Relaxed point defects in Ag2ZnSnTe3S (Cm)

Each is one defect in a periodic cell, named by the atoms that it adds and removes. Nearby atoms may have rearranged, and its site needn't be the most stable one. Unless it was free, the lattice is the bulk crystal's, which may come from another functional.

One interstitial Ag atom (Ag13S6Sn6Te18Zn6, charge +1), relaxed in r2SCAN+rVV10:
49
Lattice="4.178 8.6556 -6.3809 4.2398 8.6556 6.3755 8.4178 -8.6556 -0.0053" pbc="T T T"
S 8.475 4.37 -4.769
S 4.286 8.628 -4.738
Zn 10.429 4.3 -3.47
Zn 6.224 8.631 -3.407
Sn 10.672 -0.009 -3.322
Sn 6.442 4.326 -3.349
Te 10.549 -2.283 -1.756
Te 6.307 -2.076 -1.786
Te 6.338 2.054 -1.782
Te 2.174 2.231 -1.825
Te 10.532 2.273 -1.776
Te 10.593 6.369 -1.819
Te 14.616 6.492 -1.783
Te 6.33 6.574 -1.758
Te 10.597 10.932 -1.815
Te 6.341 10.69 -1.75
Ag 8.498 6.687 -0.081
Ag 8.517 10.572 -0.072
Ag 8.476 -6.78 -0.018
Ag 4.216 -2.386 -0.008
Ag 8.421 -1.997 -0.03
Ag 8.445 1.936 0.004
Ag 4.253 2.398 -0.008
Ag 12.641 2.404 -0.023
Ag 4.24 6.26 0.028
Ag 12.584 6.239 0.11
Ag 12.606 11.083 0.083
Ag 8.407 15.314 0.059
Te 8.425 -4.384 1.341
Te 4.182 0.007 1.382
Te 8.418 4.334 1.363
Te 4.257 8.669 1.389
Te 12.687 8.662 1.38
Te 8.423 12.932 1.378
S 8.443 -0.036 1.524
S 8.695 8.632 1.478
S 4.309 4.318 1.585
S 12.72 4.287 1.618
Zn 10.246 -0.037 2.932
Zn 6.242 4.324 2.912
Zn 14.669 4.343 2.93
Zn 10.539 8.649 2.938
Sn 6.683 8.666 2.875
Sn 6.435 -0.007 3.007
Sn 2.271 4.237 2.978
Sn 10.672 4.328 3
Ag 12.526 -0.117 4.385
Te 10.477 2.062 4.616
Te 6.372 6.434 4.557

One interstitial Zn atom (Ag12S6Sn6Te18Zn7, charge +2), relaxed in r2SCAN+rVV10:
49
Lattice="4.178 8.6556 -6.3809 4.2398 8.6556 6.3755 8.4178 -8.6556 -0.0053" pbc="T T T"
S 8.449 4.345 -4.825
S 4.264 8.744 -4.724
Zn 10.317 4.245 -3.472
Sn 10.622 0.02 -3.354
Sn 6.435 4.295 -3.361
Zn 6.212 8.629 -3.42
Te 10.536 6.453 -1.872
Te 14.86 6.514 -1.914
Te 10.586 -2.227 -1.759
Te 6.329 -2.079 -1.77
Te 6.361 2.014 -1.808
Te 2.165 2.323 -1.81
Te 10.574 2.287 -1.772
Te 6.44 6.564 -1.796
Te 6.37 10.645 -1.721
Te 10.524 11.045 -1.735
Ag 8.491 -6.944 -0.191
Ag 4.187 -2.434 -0.083
Ag 8.469 1.869 -0.051
Ag 4.332 6.242 -0.06
Ag 8.459 -1.918 -0.035
Ag 4.28 2.383 -0.047
Ag 12.684 2.443 -0.005
Ag 12.751 6.249 -0.043
Ag 12.632 11.037 0.039
Ag 8.418 6.66 0.1
Ag 8.479 10.569 0.062
Ag 8.559 15.441 0.149
Te 4.118 -0.013 1.292
Te 12.639 8.628 1.339
Te 4.262 8.664 1.302
Te 8.495 -4.385 1.386
Te 8.471 4.243 1.38
Te 8.405 12.999 1.382
S 4.424 4.314 1.511
S 12.742 4.352 1.579
S 8.544 8.633 1.604
S 8.456 -0.022 1.723
Zn 8.513 -2.148 2.889
Zn 10.61 0.14 2.898
Zn 6.305 4.393 2.912
Zn 14.653 4.392 2.932
Zn 10.486 8.616 2.918
Sn 6.253 0.192 3.019
Sn 2.461 4.131 2.97
Sn 10.726 4.33 3.012
Sn 6.493 8.706 3.001
Te 10.538 2.082 4.627
Te 6.286 6.448 4.58

Zn in place of one S atom (Ag12S5Sn6Te18Zn7, charge -2), loosely relaxed in r2SCAN+rVV10:
48
Lattice="4.178 8.6556 -6.3809 4.2398 8.6556 6.3755 8.4178 -8.6556 -0.0053" pbc="T T T"
S 8.382 4.305 -4.782
Zn 4.474 8.761 -4.539
Zn 10.332 4.134 -3.476
Sn 10.556 -0.041 -3.421
Sn 6.387 4.387 -3.303
Zn 6.506 8.656 -3.303
Te 2.225 2.306 -1.931
Te 10.651 6.283 -1.87
Te 6.354 -2.048 -1.79
Te 10.516 10.928 -1.814
Te 10.397 -2.285 -1.691
Te 6.291 2.089 -1.74
Te 10.377 2.204 -1.7
Te 6.417 10.742 -1.72
Te 6.454 6.621 -1.645
Te 14.895 6.717 -1.6
Ag 8.571 -7.219 -0.333
Ag 8.741 15.896 -0.19
Ag 12.628 2.429 -0.132
Ag 4.208 6.252 -0.067
Ag 4.318 -2.416 0.041
Ag 12.694 6.307 0.037
Ag 8.683 6.774 0.031
Ag 12.629 11.005 -0.001
Ag 4.214 2.447 0.056
Ag 8.469 10.916 0.149
Ag 8.366 -2.295 0.201
Ag 8.378 1.85 0.151
Te 8.204 -4.848 1.246
Te 12.547 0.022 1.322
Te 8.372 4.352 1.334
Te 8.424 13.397 1.342
Te 4.324 0.008 1.391
Te 12.398 8.664 1.445
S 8.466 8.775 1.517
S 8.567 -0.18 1.573
S 12.672 4.314 1.564
S 4.2 4.366 1.612
Zn 6.155 4.299 2.854
Zn 14.606 4.456 2.891
Sn 6.415 8.668 2.908
Sn 10.477 -4.252 3.036
Zn 10.452 -0.052 2.984
Sn 6.567 -0.044 3.032
Sn 10.626 4.31 3.015
Zn 10.291 8.691 2.978
Te 6.53 6.389 4.465
Te 10.546 2.034 4.59

Zn in place of one S atom (Ag12S5Sn6Te18Zn7, charge -1, atomic moments summing to 0.6 μB), loosely relaxed in r2SCAN+rVV10:
48
Lattice="4.178 8.6556 -6.3809 4.2398 8.6556 6.3755 8.4178 -8.6556 -0.0053" pbc="T T T"
S 8.419 4.318 -4.771
Zn 4.555 8.692 -4.802
Sn 10.622 -0.05 -3.537
Zn 10.337 4.187 -3.405
Zn 6.498 8.678 -3.381
Sn 6.403 4.375 -3.327
Te 2.262 2.306 -1.886
Te 6.354 -2.076 -1.757
Te 6.318 2.092 -1.756
Te 10.414 2.168 -1.765
Te 10.572 6.324 -1.828
Te 10.526 10.948 -1.797
Te 10.409 -2.241 -1.732
Te 6.386 6.631 -1.718
Te 14.724 6.609 -1.723
Te 6.381 10.72 -1.722
Ag 8.58 -6.902 -0.249
Ag 8.56 15.597 -0.217
Ag 12.572 2.428 -0.111
Ag 4.178 6.243 -0.083
Ag 8.554 6.761 0.032
Ag 12.595 11.006 0.046
Ag 4.319 -2.41 0.06
Ag 8.424 1.883 0.101
Ag 4.27 2.458 0.06
Ag 12.616 6.252 0.069
Ag 8.479 10.815 0.115
Ag 8.399 -2.162 0.171
Te 12.578 0.01 1.333
Te 8.312 -4.651 1.372
Te 4.373 0.024 1.382
Te 8.386 4.34 1.355
Te 12.39 8.639 1.432
Te 8.397 13.288 1.373
S 8.451 8.743 1.547
S 8.582 -0.096 1.585
S 12.676 4.274 1.598
S 4.245 4.388 1.619
Zn 6.203 4.337 2.904
Zn 14.588 4.44 2.946
Zn 10.481 -0.025 2.959
Sn 2.184 4.318 3.042
Sn 10.636 4.303 3.034
Sn 6.415 8.674 2.952
Zn 10.301 8.654 2.989
Sn 6.582 -0.019 3.051
Te 6.498 6.41 4.528
Te 10.53 2.023 4.637
